Relaxed structures: P42/mnm MgF2(100) on R-3m LiRhO2(10-14)

4 cells of MgF2(100) on 3 of LiRhO2(10-14), with [001] along [20-2-1]; the film is strained by −0.8% and −3.7% in the plane and +2.3% along its normal. The learned potential PET-MAD placed the film on the substrate, for up to three pairs of terminations. DFT then relaxed up to 6 Å on each side of the interface, with the rest of the substrate held and the rest of the film rigid, and the same atoms of each slab alone.

The interface (64 F, 27 Li, 32 Mg, 54 O and 27 Rh atoms), relaxed in r2SCAN+rVV10:
204
Lattice="0 5.8283 0 -9.1029 0 0 0 0 50.4" pbc="T T F"
Rh -6.073 1.934 6.73
Rh -3.039 1.934 6.73
Rh -0.005 1.934 6.73
O -7.59 0.586 6.775
O -4.555 0.586 6.775
O -1.521 0.586 6.775
O -7.59 3.357 6.791
O -4.556 3.357 6.791
O -1.521 3.357 6.791
Li -6.072 4.983 6.774
Li -3.038 4.983 6.774
Li -0.004 4.983 6.774
O -6.069 2.118 8.707
O -3.035 2.118 8.707
O 0 2.118 8.707
Li -7.598 0.556 8.773
Li -4.563 0.556 8.773
Li -1.529 0.556 8.773
Rh -7.587 3.495 8.831
Rh -4.552 3.495 8.831
Rh -1.518 3.495 8.831
O -6.069 4.878 8.893
O -3.034 4.878 8.893
O 0 4.878 8.893
O -7.584 3.695 10.918
O -4.55 3.695 10.918
O -1.516 3.695 10.918
Rh -6.068 5.09 10.932
Rh -3.034 5.09 10.932
Rh 0 5.09 10.932
O -7.584 0.66 10.965
O -4.55 0.66 10.965
O -1.516 0.66 10.965
Li -6.082 2.197 10.997
Li -3.048 2.197 10.997
Li -0.013 2.197 10.997
Rh -7.586 0.844 13.022
Rh -4.551 0.844 13.022
Rh -1.517 0.844 13.022
Li -7.586 3.758 13.022
Li -4.551 3.758 13.022
Li -1.517 3.758 13.022
O -6.069 5.278 12.975
O -3.034 5.278 12.975
O 0 5.278 12.975
O -6.069 2.237 13.07
O -3.034 2.237 13.07
O 0 2.237 13.07
O -7.586 1.03 15.075
O -4.551 1.03 15.075
O -1.517 1.03 15.075
Rh -6.069 2.424 15.122
Rh -3.034 2.424 15.122
Rh 0 2.424 15.122
Li -6.069 5.338 15.122
Li -3.034 5.338 15.122
Li 0 5.338 15.122
O -7.586 3.817 15.17
O -4.551 3.817 15.17
O -1.517 3.817 15.17
Li -7.586 1.089 17.222
Li -4.551 1.089 17.222
Li -1.517 1.089 17.222
O -6.069 2.61 17.174
O -3.034 2.61 17.174
O 0 2.61 17.174
Rh -7.586 4.003 17.222
Rh -4.551 4.003 17.222
Rh -1.517 4.003 17.222
O -6.069 5.397 17.27
O -3.034 5.397 17.27
O 0 5.397 17.27
O -7.591 1.141 19.317
O -4.549 1.138 19.343
Li -0.011 2.645 19.273
Li -6.055 2.658 19.306
Li -3.03 2.671 19.326
O -7.601 4.192 19.269
O -4.541 4.193 19.268
O -1.517 4.184 19.279
Rh -6.069 5.582 19.307
Rh -3.031 5.58 19.331
Rh -0.008 5.583 19.324
O -1.52 1.162 19.445
O -6.069 5.801 21.337
Rh -7.595 1.343 21.387
Rh -4.544 1.338 21.41
O -6.055 2.726 21.445
Li -7.585 4.227 21.399
O -3.038 5.757 21.385
O -0.003 5.772 21.368
Rh -1.521 1.314 21.491
O -3.013 2.724 21.548
Li -4.581 4.273 21.499
Li -1.52 4.255 21.547
O -0.033 2.712 21.592
O -7.581 1.473 23.382
O -4.523 1.526 23.423
O -7.609 4.211 23.362
Li -8.963 5.62 23.391
Rh -6.094 2.891 23.451
Rh -3.037 2.906 23.545
Li -6.291 5.702 23.495
Li -3.197 5.74 23.501
O -1.528 1.446 23.638
Rh -9.077 2.862 23.585
O -4.561 4.253 23.633
O -1.454 4.263 23.715
F -6.045 0.059 25.299
F -6.172 3.006 25.467
F -2.968 5.706 25.473
F -2.978 2.961 25.616
Mg -1.67 1.378 25.772
Mg -1.52 4.373 25.796
Mg -4.836 4.453 25.784
F -0.336 2.834 25.875
F -0.409 0.013 26.409
Mg -5.636 1.47 26.476
F -4.716 2.968 27.344
F -4.69 5.813 27.324
F -7.175 1.48 27.596
F -7.22 4.364 27.569
F -2.35 1.465 27.683
F -2.31 4.353 27.705
Mg -8.034 5.814 28.445
Mg -3.3 2.918 28.638
Mg -7.853 2.952 28.625
Mg -3.286 5.822 28.633
F -8.929 1.482 29.379
F -8.942 4.368 29.42
F -4.236 1.455 29.556
F -4.207 4.377 29.59
F -6.608 0.009 29.992
F -1.982 0.011 30.068
F -6.567 2.917 30.052
F -1.997 2.914 30.081
Mg -5.618 1.462 30.957
Mg -1.067 1.462 30.957
Mg -5.618 4.377 30.957
Mg -1.067 4.377 30.957
F -4.682 0.002 31.862
F -0.131 0.002 31.862
F -4.682 2.916 31.862
F -0.131 2.916 31.862
F -6.96 1.463 32.396
F -2.408 1.463 32.396
F -6.96 4.377 32.396
F -2.408 4.377 32.396
Mg -7.894 0.008 33.302
Mg -3.342 0.008 33.302
Mg -7.894 2.922 33.302
Mg -3.342 2.922 33.302
F -8.829 1.467 34.209
F -4.277 1.467 34.209
F -8.829 4.381 34.209
F -4.277 4.381 34.209
F -6.553 0.007 34.742
F -2.001 0.007 34.742
F -6.553 2.921 34.742
F -2.001 2.921 34.742
Mg -5.618 1.462 35.649
Mg -1.067 1.462 35.649
Mg -5.618 4.377 35.649
Mg -1.067 4.377 35.649
F -4.682 0.002 36.555
F -0.131 0.002 36.555
F -4.682 2.916 36.555
F -0.131 2.916 36.555
F -6.96 1.463 37.089
F -2.408 1.463 37.089
F -6.96 4.377 37.089
F -2.408 4.377 37.089
Mg -7.894 0.008 37.995
Mg -3.342 0.008 37.995
Mg -7.894 2.922 37.995
Mg -3.342 2.922 37.995
F -8.848 1.464 38.89
F -4.296 1.464 38.89
F -8.848 4.378 38.89
F -4.296 4.378 38.89
F -6.58 0.007 39.474
F -2.029 0.007 39.474
F -6.58 2.921 39.474
F -2.029 2.921 39.474
Mg -5.613 1.464 40.356
Mg -1.062 1.464 40.356
Mg -5.613 4.378 40.356
Mg -1.062 4.378 40.356
F -4.624 0.006 41.22
F -0.073 0.006 41.22
F -4.624 2.921 41.22
F -0.073 2.921 41.22
F -6.842 1.464 41.9
F -2.291 1.464 41.9
F -6.842 4.378 41.9
F -2.291 4.378 41.9
Mg -7.938 0.007 42.727
Mg -3.387 0.007 42.727
Mg -7.938 2.921 42.727
Mg -3.387 2.921 42.727
F -8.582 1.463 43.724
F -4.03 1.463 43.724
F -8.582 4.377 43.724
F -4.03 4.377 43.724

The strained slab of P42/mnm MgF2(100) alone (64 F and 32 Mg atoms), relaxed in r2SCAN+rVV10:
96
Lattice="0 5.8283 0 -9.1029 0 0 0 0 32" pbc="T T F"
F -6.328 0 6.772
F -1.776 0 6.771
F -6.326 2.914 6.771
F -1.776 2.914 6.771
Mg -5.668 1.457 7.747
Mg -1.117 1.457 7.747
Mg -5.668 4.371 7.747
Mg -1.117 4.371 7.747
F -4.57 0 8.572
F -0.019 0 8.572
F -4.57 2.914 8.573
F -0.019 2.914 8.572
F -6.899 1.457 9.258
F -2.348 1.457 9.258
F -6.9 4.371 9.258
F -2.348 4.371 9.258
Mg -7.892 0 10.112
Mg -3.341 0 10.112
Mg -7.893 2.914 10.112
Mg -3.341 2.914 10.112
F -8.861 1.457 10.999
F -4.309 1.457 10.999
F -8.861 4.371 10.998
F -4.31 4.371 10.998
F -6.582 0.001 11.591
F -2.031 0.001 11.59
F -6.582 2.915 11.591
F -2.031 2.915 11.59
Mg -5.624 1.458 12.481
Mg -1.073 1.458 12.481
Mg -5.624 4.372 12.481
Mg -1.073 4.372 12.481
F -4.688 2.912 13.386
F -0.137 2.912 13.386
F -4.688 5.826 13.386
F -0.137 5.826 13.386
F -6.966 1.458 13.92
F -2.414 1.458 13.92
F -6.966 4.373 13.92
F -2.414 4.373 13.92
Mg -7.9 0.003 14.826
Mg -3.348 0.003 14.826
Mg -7.9 2.918 14.826
Mg -3.348 2.918 14.826
F -8.835 1.462 15.733
F -4.283 1.462 15.733
F -8.835 4.376 15.733
F -4.283 4.376 15.733
F -6.559 0.002 16.266
F -2.007 0.002 16.266
F -6.559 2.916 16.266
F -2.007 2.916 16.266
Mg -5.624 1.458 17.174
Mg -1.073 1.458 17.174
Mg -5.624 4.372 17.174
Mg -1.073 4.372 17.174
F -4.688 2.912 18.079
F -0.137 2.912 18.079
F -4.688 5.826 18.079
F -0.137 5.826 18.079
F -6.966 1.458 18.613
F -2.414 1.458 18.613
F -6.966 4.373 18.613
F -2.414 4.373 18.613
Mg -7.9 0.003 19.519
Mg -3.348 0.003 19.519
Mg -7.9 2.918 19.519
Mg -3.348 2.918 19.519
F -8.854 1.459 20.414
F -4.303 1.459 20.414
F -8.854 4.373 20.414
F -4.303 4.373 20.414
F -6.586 0.002 20.998
F -2.034 0.002 20.998
F -6.586 2.916 20.998
F -2.034 2.916 20.998
Mg -5.619 1.459 21.88
Mg -1.068 1.459 21.88
Mg -5.619 4.373 21.88
Mg -1.068 4.373 21.88
F -4.63 0.002 22.744
F -0.079 0.002 22.744
F -4.63 2.916 22.744
F -0.079 2.916 22.744
F -6.848 1.46 23.424
F -2.297 1.46 23.424
F -6.848 4.374 23.424
F -2.297 4.374 23.424
Mg -7.944 0.002 24.251
Mg -3.393 0.002 24.251
Mg -7.944 2.916 24.251
Mg -3.393 2.916 24.251
F -8.588 1.458 25.248
F -4.036 1.458 25.248
F -8.588 4.372 25.248
F -4.036 4.372 25.248
